Relaxed structures from a DFT study of Se on P's site in free-standing monolayer phosphorene

They can include metastable forms and reference structures, such as a clean host or a free molecule. Learned potentials proposed many of the starting structures, and made any amorphous part.

A slab (P143Se, net moment 1 μB), relaxed in HSE06:
144
Lattice="19.7035 0 0 0 27.4992 0 0 0 18" pbc="T T F"
P 8.23 2.727 7.848
P 11.515 2.715 7.835
P 9.878 4.19 7.838
P 13.166 4.178 7.85
P 4.957 7.311 7.835
P 8.234 7.306 7.826
P 11.518 7.291 7.838
P 3.297 8.762 7.835
P 6.598 8.785 7.817
P 9.881 8.767 7.827
P 13.165 8.751 7.838
P 1.646 11.866 7.826
P 4.931 11.869 7.82
P 8.218 11.872 7.818
P 11.502 11.871 7.82
P 14.784 11.869 7.825
P 18.067 11.866 7.829
P 0.003 13.335 7.823
P 3.286 13.336 7.819
P 6.572 13.338 7.817
P 9.859 13.341 7.816
P 13.143 13.339 7.818
P 16.426 13.336 7.822
P 1.634 16.445 7.817
P 4.915 16.445 7.817
P 8.196 16.444 7.814
P 11.478 16.442 7.812
P 14.766 16.442 7.812
P 18.054 16.443 7.813
P 3.274 17.915 7.819
P 6.555 17.915 7.817
P 9.837 17.913 7.812
P 13.12 17.909 7.811
P 16.409 17.91 7.811
P 19.695 17.913 7.817
P 1.631 21.031 7.828
P 4.9 21.043 7.835
P 8.172 21.037 7.824
P 11.456 21.017 7.812
P 14.738 20.991 7.801
P 18.042 21.012 7.812
P 6.536 22.515 7.839
P 9.821 22.495 7.822
P 13.106 22.475 7.807
P 16.38 22.461 7.813
P 19.682 22.488 7.838
P 17.991 25.505 7.82
P 8.17 25.617 7.84
P 11.459 25.599 7.821
P 14.743 25.588 7.837
P 16.397 27.038 7.846
P 9.824 27.077 7.828
P 13.108 27.062 7.833
P 4.952 2.737 7.889
P 14.796 2.691 7.867
P 16.474 4.119 7.928
P 3.331 4.232 7.854
P 6.594 4.2 7.862
P 1.659 7.285 7.864
P 14.804 7.277 7.856
P 18.079 7.275 7.879
P 0.012 8.75 7.851
P 16.441 8.748 7.85
P 3.261 22.514 7.857
P 1.636 25.633 7.916
P 4.86 25.687 7.915
P 19.615 26.989 7.927
P 6.545 27.109 7.872
P 18.121 2.653 7.987
P 0.029 4.156 7.967
P 3.224 27.168 7.977
P 1.711 2.742 8.077
P 6.605 0.438 9.94
P 9.854 0.41 9.903
P 13.1 0.38 9.911
P 16.357 0.359 9.937
P 14.74 1.837 9.926
P 8.243 1.897 9.922
P 11.492 1.871 9.906
P 6.598 5.041 9.932
P 9.874 5.015 9.914
P 13.153 4.998 9.928
P 3.342 5.051 9.93
P 4.972 6.53 9.921
P 8.245 6.497 9.909
P 11.519 6.476 9.918
P 14.795 6.466 9.939
P 0.013 9.589 9.92
P 3.299 9.589 9.909
P 6.587 9.594 9.898
P 9.868 9.591 9.903
P 13.151 9.587 9.91
P 16.43 9.59 9.919
P 1.655 11.057 9.908
P 4.94 11.058 9.9
P 8.228 11.063 9.899
P 11.51 11.057 9.9
P 14.789 11.058 9.906
P 18.072 11.057 9.911
P 3.282 14.158 9.897
P 6.566 14.157 9.895
P 9.849 14.159 9.894
P 13.133 14.162 9.895
P 16.417 14.162 9.897
P 19.701 14.16 9.898
P 1.64 15.627 9.895
P 4.923 15.626 9.895
P 8.206 15.627 9.893
P 11.489 15.629 9.892
P 14.774 15.63 9.892
P 18.059 15.629 9.893
P 3.269 18.732 9.898
P 6.55 18.733 9.896
P 9.828 18.732 9.89
P 13.11 18.722 9.89
P 16.4 18.726 9.889
P 19.687 18.729 9.895
P 1.625 20.198 9.9
P 4.909 20.202 9.905
P 8.188 20.203 9.897
P 11.472 20.197 9.89
P 14.751 20.189 9.884
P 18.041 20.194 9.889
P 16.362 23.247 9.898
P 3.268 23.308 9.947
P 6.54 23.328 9.921
P 9.82 23.31 9.901
P 13.095 23.289 9.888
P 19.668 23.275 9.922
P 14.744 24.744 9.908
P 18 24.714 9.899
P 8.187 24.79 9.915
P 11.466 24.77 9.896
P 4.984 1.916 9.977
P 0.024 5.039 10.007
P 16.442 5.003 9.984
P 1.68 6.501 9.952
P 18.07 6.492 9.971
P 1.604 24.753 9.962
P 4.897 24.798 9.968
Se 19.587 0.211 10.111
P 3.305 0.518 10.062
P 17.982 1.829 10.066
P 1.91 2.219 10.199

A slab (P143Se, charge -1), relaxed in r2SCAN+rVV10:
144
Lattice="19.7268 0 0 0 27.5215 0 0 0 18" pbc="T T F"
P 0.001 26.959 7.471
P 1.641 16.468 7.849
P 18.087 16.468 7.849
P 0.001 17.939 7.825
P 3.283 17.94 7.838
P 6.572 17.936 7.846
P 9.864 17.936 7.848
P 13.157 17.936 7.846
P 16.446 17.94 7.838
P 1.643 21.065 7.829
P 8.214 21.064 7.846
P 11.515 21.064 7.846
P 18.086 21.065 7.829
P 0.001 22.529 7.795
P 3.276 22.544 7.83
P 16.452 22.544 7.83
P 1.638 25.574 7.772
P 18.09 25.574 7.771
P 4.927 7.27 7.945
P 8.217 7.272 7.945
P 11.511 7.272 7.945
P 14.801 7.27 7.945
P 0.001 8.734 7.939
P 3.279 8.735 7.933
P 6.572 8.741 7.926
P 9.864 8.739 7.926
P 13.156 8.74 7.926
P 16.449 8.735 7.933
P 1.641 11.866 7.891
P 4.928 11.868 7.89
P 8.218 11.868 7.889
P 11.51 11.868 7.889
P 14.801 11.868 7.89
P 18.087 11.866 7.891
P 0.001 13.338 7.87
P 3.283 13.337 7.872
P 6.573 13.337 7.874
P 9.864 13.336 7.875
P 13.156 13.337 7.874
P 16.445 13.337 7.872
P 4.925 16.469 7.853
P 8.218 16.467 7.853
P 11.51 16.467 7.853
P 14.803 16.469 7.853
P 4.915 21.069 7.85
P 14.813 21.069 7.85
P 6.566 22.532 7.851
P 9.864 22.529 7.85
P 13.163 22.532 7.851
P 4.904 25.691 7.877
P 8.215 25.657 7.876
P 11.513 25.657 7.876
P 14.825 25.691 7.878
P 3.222 27.125 7.887
P 6.571 27.13 7.912
P 9.864 27.125 7.907
P 13.157 27.13 7.912
P 16.507 27.126 7.888
P 4.922 2.68 7.988
P 8.215 2.702 7.965
P 11.513 2.701 7.965
P 14.807 2.68 7.988
P 0.001 4.141 8.03
P 3.254 4.117 8.014
P 16.474 4.117 8.015
P 6.56 4.158 7.979
P 9.864 4.168 7.969
P 13.169 4.159 7.979
P 1.64 7.262 7.96
P 18.089 7.262 7.961
P 1.607 2.639 8.066
P 18.121 2.64 8.066
P 4.928 15.653 9.948
P 8.218 15.651 9.945
P 11.51 15.651 9.945
P 14.801 15.653 9.948
P 0.001 18.774 9.925
P 3.277 18.772 9.931
P 6.569 18.767 9.932
P 9.864 18.768 9.932
P 13.159 18.767 9.932
P 16.451 18.772 9.931
P 1.638 20.244 9.94
P 4.925 20.237 9.938
P 8.216 20.234 9.932
P 11.512 20.234 9.932
P 14.803 20.237 9.938
P 18.09 20.244 9.94
P 0.001 23.348 9.923
P 9.864 23.34 9.941
P 3.26 23.36 9.935
P 6.559 23.353 9.939
P 13.169 23.353 9.939
P 16.469 23.36 9.935
P 1.614 24.833 9.927
P 4.911 24.819 9.946
P 14.817 24.82 9.946
P 18.115 24.833 9.927
P 3.262 0.365 10.02
P 6.589 0.369 10.021
P 9.864 0.387 10.012
P 13.14 0.369 10.021
P 16.467 0.365 10.021
P 8.219 1.854 10.043
P 11.509 1.854 10.043
P 4.929 6.472 10.044
P 8.219 6.467 10.042
P 11.51 6.467 10.042
P 14.799 6.472 10.044
P 0.001 9.596 10.02
P 3.286 9.595 10.012
P 6.573 9.594 10.004
P 9.864 9.594 10.003
P 13.156 9.594 10.004
P 16.442 9.595 10.012
P 1.644 11.065 9.996
P 4.929 11.064 9.989
P 8.219 11.061 9.986
P 11.51 11.061 9.986
P 14.799 11.064 9.989
P 18.085 11.065 9.996
P 0.001 14.185 9.958
P 3.283 14.186 9.957
P 6.572 14.183 9.955
P 9.864 14.183 9.955
P 13.156 14.183 9.955
P 16.445 14.186 9.957
P 1.642 15.656 9.953
P 18.087 15.656 9.953
P 8.217 24.807 9.952
P 11.512 24.807 9.952
P 4.929 1.813 10.059
P 14.799 1.812 10.059
P 0.001 5.012 10.111
P 3.291 5.001 10.09
P 6.572 4.999 10.06
P 9.864 4.999 10.054
P 13.156 4.999 10.061
P 16.437 5.001 10.091
P 1.651 6.475 10.073
P 18.078 6.475 10.073
P 1.76 1.985 10.221
P 17.968 1.986 10.22
Se 0.001 0.55 10.529

A slab (P143Se, charge -1), relaxed in r2SCAN+rVV10:
144
Lattice="19.7268 0 0 0 27.5215 0 0 0 18" pbc="T T F"
P 13.094 8.824 7.734
P 1.631 11.865 7.738
P 4.918 11.874 7.737
P 8.203 11.88 7.729
P 11.489 11.881 7.728
P 14.784 11.873 7.723
P 18.073 11.866 7.731
P 3.273 13.34 7.729
P 6.56 13.348 7.726
P 13.14 13.346 7.722
P 16.432 13.34 7.724
P 19.717 13.338 7.728
P 9.847 13.353 7.724
P 1.653 16.461 7.727
P 4.948 16.458 7.725
P 8.242 16.457 7.729
P 11.528 16.461 7.733
P 14.811 16.464 7.736
P 18.093 16.465 7.733
P 0.012 17.934 7.746
P 3.303 17.928 7.736
P 6.598 17.925 7.737
P 9.886 17.931 7.742
P 9.822 4.181 7.827
P 13.116 4.2 7.846
P 16.357 4.329 7.788
P 1.614 7.255 7.848
P 4.887 7.261 7.818
P 8.179 7.289 7.792
P 11.471 7.324 7.76
P 14.732 7.325 7.767
P 18.046 7.264 7.825
P 3.249 8.733 7.796
P 6.524 8.74 7.78
P 19.7 8.728 7.794
P 9.814 8.773 7.76
P 16.413 8.758 7.76
P 13.169 17.935 7.75
P 16.452 17.937 7.752
P 1.675 21.031 7.776
P 4.997 20.991 7.756
P 8.279 21.037 7.781
P 11.565 21.069 7.803
P 14.836 21.078 7.82
P 18.103 21.066 7.808
P 0.039 22.517 7.839
P 3.353 22.468 7.79
P 6.622 22.489 7.788
P 9.912 22.523 7.816
P 13.2 22.551 7.843
P 4.896 2.66 7.916
P 8.185 2.703 7.855
P 11.48 2.725 7.854
P 14.785 2.772 7.87
P 6.522 4.158 7.86
P 16.473 22.551 7.868
P 1.739 25.496 7.852
P 4.979 25.603 7.877
P 8.271 25.622 7.852
P 11.571 25.638 7.871
P 3.318 27.046 7.913
P 6.614 27.077 7.881
P 9.911 27.097 7.864
P 13.197 27.138 7.901
P 3.19 4.054 7.984
P 19.689 4.162 7.969
P 14.902 25.739 7.979
P 18.106 25.655 7.975
P 1.526 2.606 8.076
P 17.972 2.798 8.104
P 0.118 26.986 8.066
P 16.545 27.214 8.073
P 9.835 9.615 9.841
P 13.114 9.621 9.825
P 16.409 9.599 9.841
P 1.619 11.067 9.837
P 4.908 11.075 9.834
P 8.189 11.076 9.825
P 11.474 11.093 9.827
P 14.772 11.075 9.82
P 18.057 11.065 9.829
P 0.001 14.164 9.816
P 3.288 14.168 9.816
P 6.576 14.17 9.815
P 9.863 14.165 9.815
P 13.153 14.16 9.814
P 16.44 14.16 9.815
P 1.644 15.634 9.814
P 4.933 15.637 9.814
P 8.223 15.637 9.817
P 11.511 15.63 9.819
P 14.799 15.629 9.82
P 18.084 15.63 9.817
P 0.026 18.727 9.845
P 3.318 18.719 9.834
P 6.615 18.709 9.838
P 9.9 18.726 9.842
P 4.973 20.177 9.844
P 9.882 0.423 9.946
P 8.229 1.87 9.942
P 11.489 1.918 9.944
P 6.546 5.014 9.933
P 9.837 5.045 9.898
P 16.355 5.048 9.899
P 13.116 5.079 9.91
P 4.896 6.473 9.924
P 8.181 6.495 9.891
P 11.465 6.529 9.862
P 18.017 6.51 9.932
P 14.744 6.566 9.866
P 3.266 9.605 9.864
P 6.547 9.605 9.853
P 19.701 9.598 9.862
P 13.179 18.729 9.852
P 16.463 18.729 9.854
P 1.676 20.19 9.855
P 8.253 20.187 9.859
P 11.54 20.199 9.874
P 14.822 20.199 9.887
P 18.11 20.196 9.876
P 3.37 23.21 9.896
P 0.058 23.264 9.947
P 6.635 23.276 9.893
P 9.916 23.315 9.917
P 13.199 23.343 9.948
P 1.742 24.689 9.933
P 4.978 24.72 9.942
P 8.259 24.764 9.925
P 3.343 0.351 10.019
P 6.621 0.375 9.968
P 13.153 0.486 9.956
P 4.969 1.823 9.984
P 14.793 1.959 9.985
P 3.246 5.013 10.018
P 19.683 5.049 10.014
P 1.616 6.505 9.965
P 16.465 23.313 9.985
P 11.547 24.801 9.952
P 14.843 24.818 10.029
P 18.141 24.75 10.016
P 16.502 0.619 10.148
P 1.662 1.778 10.179
P 17.858 2.361 10.212
Se 0.201 0.019 10.278

A slab (P143Se, charge -1), relaxed in r2SCAN+rVV10:
144
Lattice="19.7268 0 0 0 27.5215 0 0 0 18" pbc="T T F"
P 18.139 2.802 6.96
P 16.386 26.946 7.148
P 14.872 2.739 7.232
P 18.099 25.573 7.244
P 13.186 4.173 7.34
P 16.503 4.226 7.29
P 14.719 25.511 7.274
P 13.146 27.054 7.299
P 19.485 27.29 7.326
P 11.543 2.698 7.373
P 0.136 4.113 7.394
P 9.877 4.155 7.448
P 8.233 7.265 7.45
P 11.526 7.277 7.406
P 14.822 7.276 7.376
P 18.102 7.27 7.417
P 0.039 8.711 7.44
P 9.874 8.741 7.421
P 13.175 8.742 7.402
P 16.462 8.75 7.388
P 1.651 11.86 7.431
P 4.931 11.859 7.436
P 8.217 11.866 7.418
P 11.509 11.873 7.4
P 14.8 11.875 7.392
P 18.093 11.868 7.405
P 0.011 13.335 7.416
P 3.29 13.332 7.43
P 6.57 13.333 7.424
P 9.859 13.339 7.407
P 13.153 13.345 7.394
P 16.449 13.34 7.398
P 1.639 16.479 7.422
P 4.916 16.48 7.426
P 8.195 16.479 7.415
P 11.488 16.475 7.398
P 14.789 16.474 7.39
P 18.083 16.476 7.401
P 9.841 17.945 7.409
P 13.138 17.94 7.393
P 16.436 17.943 7.392
P 19.723 17.949 7.411
P 3.277 17.954 7.431
P 6.553 17.954 7.425
P 11.463 21.045 7.402
P 14.777 21.046 7.381
P 1.637 21.111 7.448
P 8.166 21.09 7.436
P 18.095 21.091 7.405
P 9.83 22.534 7.421
P 13.117 22.503 7.382
P 16.42 22.524 7.378
P 0.001 22.58 7.446
P 11.466 25.625 7.396
P 9.843 27.112 7.449
P 8.236 2.686 7.527
P 1.668 7.223 7.488
P 4.939 7.24 7.485
P 3.294 8.707 7.477
P 6.577 8.721 7.452
P 4.878 21.136 7.468
P 3.243 22.619 7.478
P 6.536 22.582 7.471
P 8.162 25.674 7.501
P 6.564 4.131 7.559
P 4.819 25.801 7.62
P 6.551 27.179 7.614
P 4.973 2.608 7.723
P 3.233 3.95 7.714
P 1.512 25.99 7.735
P 3.231 27.355 7.811
P 1.558 2.534 8.018
P 18.553 1.36 8.774
P 16.615 0.309 9.177
P 15.002 1.846 9.277
P 13.315 0.4 9.365
P 11.657 1.861 9.448
P 16.481 4.929 9.441
P 13.197 4.958 9.442
P 16.422 23.374 9.45
P 14.762 24.815 9.402
P 18.035 24.877 9.397
P 9.992 0.409 9.53
P 19.678 4.93 9.478
P 9.911 4.99 9.529
P 11.565 6.442 9.488
P 14.845 6.41 9.456
P 18.076 6.441 9.502
P 8.269 6.469 9.546
P 0.005 9.566 9.519
P 6.587 9.573 9.531
P 9.882 9.577 9.504
P 13.168 9.575 9.488
P 16.447 9.569 9.482
P 1.647 11.038 9.523
P 4.94 11.041 9.529
P 8.232 11.042 9.508
P 11.524 11.047 9.488
P 14.809 11.045 9.48
P 18.09 11.037 9.493
P 3.282 14.173 9.514
P 6.571 14.171 9.508
P 9.859 14.175 9.492
P 13.149 14.176 9.48
P 16.436 14.174 9.485
P 19.721 14.173 9.501
P 1.637 15.643 9.508
P 4.926 15.642 9.512
P 8.213 15.643 9.5
P 11.503 15.644 9.484
P 14.793 15.645 9.478
P 18.078 15.644 9.489
P 3.266 18.78 9.522
P 6.546 18.784 9.514
P 9.838 18.766 9.499
P 13.137 18.765 9.481
P 16.43 18.774 9.478
P 19.71 18.782 9.5
P 8.197 20.243 9.515
P 11.487 20.23 9.491
P 14.78 20.237 9.474
P 1.625 20.252 9.526
P 4.903 20.257 9.538
P 18.066 20.251 9.49
P 9.85 23.344 9.514
P 13.135 23.332 9.467
P 19.671 23.41 9.538
P 11.5 24.808 9.488
P 8.353 1.878 9.621
P 6.611 5.014 9.617
P 1.617 6.396 9.582
P 4.943 6.466 9.591
P 3.295 9.571 9.551
P 3.196 23.444 9.574
P 6.535 23.374 9.569
P 8.209 24.818 9.571
P 4.891 24.856 9.646
P 6.713 0.406 9.722
P 3.311 4.982 9.703
P 1.545 24.923 9.715
P 5.102 1.898 9.83
P 3.418 0.483 9.957
P 1.829 1.984 10.358
Se 0.294 0.583 11.04

A slab (P143Se, charge -1, net moment 2 μB), relaxed in r2SCAN+rVV10:
144
Lattice="19.7268 0 0 0 27.5215 0 0 0 18" pbc="T T F"
P 4.937 7.287 7.73
P 8.219 7.301 7.715
P 11.509 7.301 7.715
P 14.79 7.287 7.73
P 0 8.735 7.723
P 3.282 8.745 7.712
P 16.445 8.745 7.712
P 6.575 8.771 7.695
P 9.864 8.769 7.695
P 13.152 8.771 7.695
P 1.643 11.872 7.668
P 4.929 11.876 7.663
P 8.219 11.881 7.661
P 11.508 11.881 7.661
P 14.798 11.876 7.664
P 18.085 11.872 7.668
P 0 13.343 7.663
P 3.284 13.345 7.661
P 6.573 13.348 7.657
P 13.155 13.349 7.658
P 16.443 13.345 7.661
P 9.864 13.352 7.656
P 1.642 16.473 7.675
P 4.93 16.47 7.672
P 8.22 16.464 7.67
P 11.508 16.464 7.67
P 14.798 16.47 7.672
P 18.085 16.473 7.675
P 0 17.946 7.696
P 3.287 17.942 7.691
P 6.577 17.937 7.688
P 9.864 17.935 7.684
P 13.15 17.937 7.688
P 16.44 17.942 7.691
P 4.942 21.037 7.74
P 14.786 21.037 7.74
P 8.219 21.055 7.742
P 11.508 21.055 7.742
P 4.928 2.713 7.83
P 8.219 2.713 7.798
P 11.509 2.713 7.798
P 14.8 2.713 7.83
P 3.289 4.191 7.809
P 6.571 4.178 7.791
P 9.864 4.18 7.77
P 13.156 4.178 7.791
P 16.439 4.191 7.808
P 1.645 7.265 7.758
P 18.083 7.265 7.758
P 1.642 21.07 7.762
P 18.086 21.07 7.762
P 0 22.547 7.827
P 3.304 22.52 7.791
P 6.573 22.521 7.77
P 9.864 22.523 7.769
P 13.155 22.521 7.77
P 16.424 22.52 7.792
P 8.214 25.631 7.819
P 11.514 25.631 7.819
P 6.571 27.105 7.845
P 9.864 27.095 7.818
P 13.157 27.105 7.845
P 0.001 4.136 7.901
P 1.666 25.602 7.902
P 18.062 25.602 7.902
P 4.905 25.662 7.884
P 14.822 25.662 7.883
P 3.259 27.125 7.946
P 16.468 27.125 7.945
P 1.658 2.685 8.01
P 18.07 2.685 8.009
P 0.001 27.039 8.13
P 6.575 14.165 9.748
P 9.864 14.162 9.748
P 13.153 14.165 9.748
P 9.864 5.045 9.841
P 4.942 6.519 9.836
P 8.223 6.513 9.817
P 11.505 6.513 9.817
P 14.786 6.519 9.835
P 0 9.601 9.793
P 3.29 9.604 9.786
P 6.579 9.613 9.774
P 9.864 9.614 9.774
P 13.149 9.613 9.774
P 16.437 9.604 9.786
P 1.644 11.07 9.766
P 4.931 11.076 9.761
P 8.221 11.083 9.758
P 11.507 11.083 9.758
P 14.796 11.076 9.761
P 18.083 11.07 9.766
P 0 14.166 9.753
P 3.287 14.165 9.751
P 16.441 14.165 9.751
P 1.644 15.634 9.758
P 4.931 15.634 9.756
P 8.22 15.632 9.754
P 11.507 15.632 9.754
P 14.797 15.634 9.756
P 18.084 15.634 9.758
P 0 18.731 9.8
P 3.289 18.728 9.794
P 6.581 18.719 9.791
P 9.864 18.725 9.786
P 13.147 18.719 9.791
P 16.438 18.728 9.794
P 1.647 20.198 9.829
P 4.939 20.189 9.817
P 8.22 20.192 9.815
P 11.507 20.192 9.815
P 14.788 20.189 9.817
P 18.081 20.198 9.829
P 6.597 0.437 9.915
P 9.864 0.426 9.898
P 13.131 0.436 9.915
P 4.956 1.9 9.927
P 8.235 1.899 9.89
P 11.493 1.899 9.89
P 14.772 1.9 9.927
P 0 5.042 9.939
P 3.308 5.038 9.882
P 6.582 5.046 9.861
P 13.146 5.046 9.861
P 16.42 5.038 9.882
P 1.656 6.506 9.87
P 18.071 6.506 9.87
P 0 23.294 9.938
P 3.309 23.272 9.9
P 6.581 23.307 9.876
P 9.864 23.313 9.87
P 13.147 23.307 9.876
P 16.419 23.272 9.9
P 4.932 24.768 9.944
P 8.22 24.78 9.894
P 11.508 24.78 9.894
P 14.795 24.768 9.943
P 3.294 0.479 10.029
P 16.434 0.479 10.028
P 1.668 24.753 9.966
P 18.06 24.753 9.966
P 1.753 2.049 10.115
P 17.975 2.049 10.114
Se 0.001 27.457 10.344

A slab (P143Se, charge -2, net moment 1 μB), relaxed in r2SCAN+rVV10:
144
Lattice="19.7268 0 0 0 27.5215 0 0 0 18" pbc="T T F"
P 16.38 4.316 7.545
P 8.2 7.302 7.538
P 11.491 7.32 7.516
P 14.76 7.303 7.523
P 3.266 8.732 7.534
P 16.432 8.743 7.511
P 19.717 8.724 7.533
P 6.548 8.759 7.519
P 9.84 8.778 7.509
P 13.126 8.803 7.496
P 1.637 11.872 7.482
P 4.921 11.879 7.48
P 8.211 11.886 7.475
P 11.501 11.887 7.476
P 14.795 11.878 7.473
P 18.081 11.873 7.478
P 3.277 13.348 7.483
P 16.441 13.348 7.481
P 19.723 13.345 7.485
P 6.564 13.353 7.479
P 9.857 13.358 7.477
P 13.152 13.352 7.478
P 1.644 16.484 7.525
P 4.935 16.475 7.516
P 8.231 16.463 7.514
P 11.52 16.467 7.518
P 14.808 16.478 7.524
P 18.092 16.486 7.529
P 6.589 17.937 7.544
P 9.876 17.935 7.544
P 11.491 2.715 7.643
P 14.801 2.766 7.621
P 6.544 4.154 7.649
P 9.837 4.171 7.609
P 13.128 4.189 7.604
P 1.632 7.251 7.576
P 4.915 7.27 7.561
P 18.069 7.256 7.561
P 3.293 17.95 7.551
P 13.161 17.943 7.555
P 0.006 17.96 7.568
P 16.449 17.955 7.562
P 4.971 20.999 7.614
P 8.248 21.047 7.633
P 11.537 21.061 7.646
P 4.909 2.68 7.725
P 8.2 2.699 7.67
P 0.003 4.133 7.714
P 3.248 4.13 7.7
P 14.811 21.045 7.656
P 1.645 21.074 7.674
P 18.108 21.093 7.694
P 3.335 22.492 7.685
P 6.592 22.498 7.663
P 9.888 22.521 7.677
P 13.181 22.529 7.695
P 16.443 22.535 7.735
P 8.226 25.624 7.741
P 11.54 25.626 7.739
P 9.881 27.083 7.729
P 13.189 27.096 7.74
P 18.003 2.762 7.759
P 0.022 22.571 7.788
P 4.915 25.634 7.824
P 14.864 25.664 7.827
P 6.572 27.084 7.775
P 1.61 2.626 7.913
P 1.666 25.587 7.912
P 18.109 25.622 7.937
P 3.27 27.092 7.91
P 16.508 27.129 7.908
P 0.031 27.06 8.301
P 8.205 6.521 9.641
P 11.489 6.534 9.619
P 14.77 6.544 9.627
P 3.277 9.601 9.605
P 6.565 9.614 9.592
P 9.851 9.623 9.588
P 13.131 9.622 9.579
P 16.425 9.596 9.589
P 19.715 9.593 9.605
P 1.63 11.064 9.579
P 4.917 11.075 9.576
P 8.205 11.086 9.571
P 11.492 11.096 9.574
P 14.79 11.073 9.568
P 18.072 11.061 9.573
P 9.864 14.148 9.575
P 0.001 14.153 9.583
P 3.286 14.156 9.579
P 6.574 14.156 9.575
P 13.155 14.15 9.576
P 16.443 14.15 9.58
P 1.644 15.622 9.6
P 4.931 15.623 9.593
P 8.222 15.619 9.591
P 11.51 15.615 9.593
P 14.8 15.618 9.598
P 18.085 15.62 9.602
P 11.505 1.928 9.742
P 14.81 1.974 9.738
P 3.28 5.036 9.746
P 16.392 5.042 9.653
P 6.565 5.052 9.705
P 9.853 5.063 9.667
P 13.132 5.073 9.667
P 1.624 6.498 9.693
P 4.918 6.514 9.672
P 18.05 6.502 9.674
P 0.015 18.715 9.685
P 3.303 18.707 9.664
P 6.598 18.691 9.655
P 9.88 18.701 9.654
P 13.161 18.699 9.667
P 16.453 18.712 9.678
P 1.664 20.181 9.732
P 4.959 20.163 9.692
P 8.237 20.165 9.697
P 11.522 20.17 9.706
P 14.802 20.171 9.721
P 18.095 20.183 9.744
P 6.598 0.444 9.833
P 9.882 0.446 9.792
P 13.177 0.503 9.773
P 4.954 1.906 9.827
P 8.238 1.907 9.771
P 18.044 2.17 9.83
P 19.698 5.03 9.76
P 3.34 23.203 9.796
P 6.604 23.27 9.776
P 9.888 23.304 9.78
P 13.171 23.308 9.804
P 8.232 24.754 9.807
P 11.528 24.777 9.814
P 16.507 0.614 9.923
P 0.032 23.273 9.917
P 16.435 23.266 9.852
P 4.946 24.713 9.87
P 14.819 24.772 9.887
P 3.294 0.478 9.972
P 1.633 1.933 10.023
P 1.719 24.72 9.965
P 18.091 24.75 9.983
Se 0.113 27.173 10.527

A slab (P143Se, charge -2, net moment 1 μB), relaxed in r2SCAN+rVV10:
144
Lattice="19.7268 0 0 0 27.5215 0 0 0 18" pbc="T T F"
P 3.392 4.374 7.635
P 6.641 8.833 7.636
P 1.657 11.879 7.642
P 4.95 11.886 7.635
P 8.247 11.894 7.642
P 11.533 11.892 7.645
P 0.012 13.349 7.649
P 3.3 13.351 7.642
P 6.595 13.357 7.641
P 9.889 13.364 7.646
P 8.26 2.729 7.744
P 4.949 2.799 7.718
P 6.63 4.212 7.714
P 9.922 4.179 7.725
P 1.683 7.277 7.708
P 5.002 7.338 7.654
P 8.267 7.337 7.654
P 11.556 7.3 7.693
P 14.845 7.268 7.719
P 18.113 7.263 7.738
P 0.027 8.737 7.687
P 13.211 8.748 7.683
P 16.48 8.741 7.696
P 3.32 8.769 7.652
P 9.924 8.785 7.661
P 14.814 11.885 7.654
P 18.098 11.878 7.653
P 13.174 13.36 7.65
P 16.456 13.351 7.653
P 1.637 16.474 7.673
P 4.922 16.473 7.673
P 8.208 16.47 7.672
P 11.493 16.465 7.671
P 14.784 16.467 7.67
P 18.076 16.471 7.671
P 3.279 17.944 7.7
P 6.565 17.941 7.697
P 9.85 17.937 7.692
P 13.135 17.932 7.69
P 16.427 17.936 7.691
P 19.717 17.941 7.698
P 11.456 21.042 7.75
P 14.734 20.995 7.728
P 11.554 2.699 7.777
P 0.023 4.168 7.842
P 13.217 4.151 7.773
P 18.055 21.035 7.751
P 1.623 21.064 7.776
P 4.896 21.078 7.78
P 8.171 21.07 7.764
P 3.254 22.546 7.836
P 6.535 22.549 7.808
P 9.823 22.524 7.785
P 13.112 22.492 7.767
P 16.377 22.469 7.772
P 19.691 22.518 7.821
P 8.166 25.632 7.822
P 11.47 25.618 7.822
P 6.528 27.119 7.822
P 9.826 27.089 7.81
P 14.833 2.643 7.861
P 1.767 2.826 7.872
P 16.549 4.024 7.911
P 18.004 25.526 7.875
P 14.762 25.609 7.875
P 4.835 25.705 7.909
P 13.123 27.075 7.86
P 16.414 27.058 7.928
P 18.219 2.582 8.03
P 1.608 25.649 7.975
P 3.192 27.181 7.99
P 19.625 27.004 8.131
P 3.324 9.602 9.741
P 6.621 9.626 9.734
P 1.674 11.065 9.741
P 4.961 11.077 9.732
P 8.261 11.097 9.744
P 11.546 11.079 9.747
P 0.004 14.161 9.749
P 3.292 14.158 9.744
P 6.581 14.159 9.744
P 8.228 1.935 9.844
P 4.929 1.992 9.841
P 13.188 5.024 9.845
P 3.375 5.055 9.76
P 6.621 5.083 9.788
P 9.898 5.052 9.8
P 1.715 6.514 9.816
P 8.27 6.533 9.758
P 11.552 6.502 9.798
P 14.84 6.481 9.832
P 4.992 6.564 9.752
P 0.03 9.598 9.765
P 9.899 9.62 9.753
P 13.186 9.607 9.768
P 16.466 9.606 9.776
P 14.825 11.076 9.758
P 18.113 11.067 9.754
P 9.871 14.163 9.75
P 13.156 14.167 9.755
P 16.443 14.165 9.755
P 1.648 15.626 9.759
P 4.934 15.625 9.758
P 8.222 15.627 9.76
P 11.51 15.634 9.764
P 14.799 15.634 9.764
P 18.087 15.63 9.762
P 3.27 18.722 9.813
P 6.555 18.723 9.809
P 9.834 18.72 9.805
P 13.117 18.704 9.806
P 16.413 18.712 9.805
P 19.705 18.718 9.812
P 1.622 20.186 9.847
P 4.912 20.191 9.849
P 8.194 20.193 9.839
P 11.479 20.181 9.833
P 14.758 20.17 9.822
P 18.055 20.181 9.834
P 9.836 0.442 9.886
P 13.095 0.396 9.946
P 6.555 0.514 9.863
P 11.488 1.889 9.882
P 0.059 5.048 9.899
P 16.489 5.02 9.934
P 18.124 6.503 9.858
P 16.355 23.194 9.892
P 19.673 23.25 9.941
P 6.537 23.343 9.917
P 9.813 23.319 9.893
P 13.093 23.275 9.884
P 14.753 24.714 9.944
P 17.984 24.67 9.947
P 8.184 24.806 9.914
P 11.47 24.766 9.906
P 16.368 0.381 10.034
P 3.217 0.662 10.022
P 14.74 1.851 9.951
P 1.78 2.314 9.958
P 3.273 23.302 9.96
P 1.594 24.734 10.014
P 4.89 24.814 9.976
P 18.068 1.791 10.169
Se 19.464 27.502 10.365
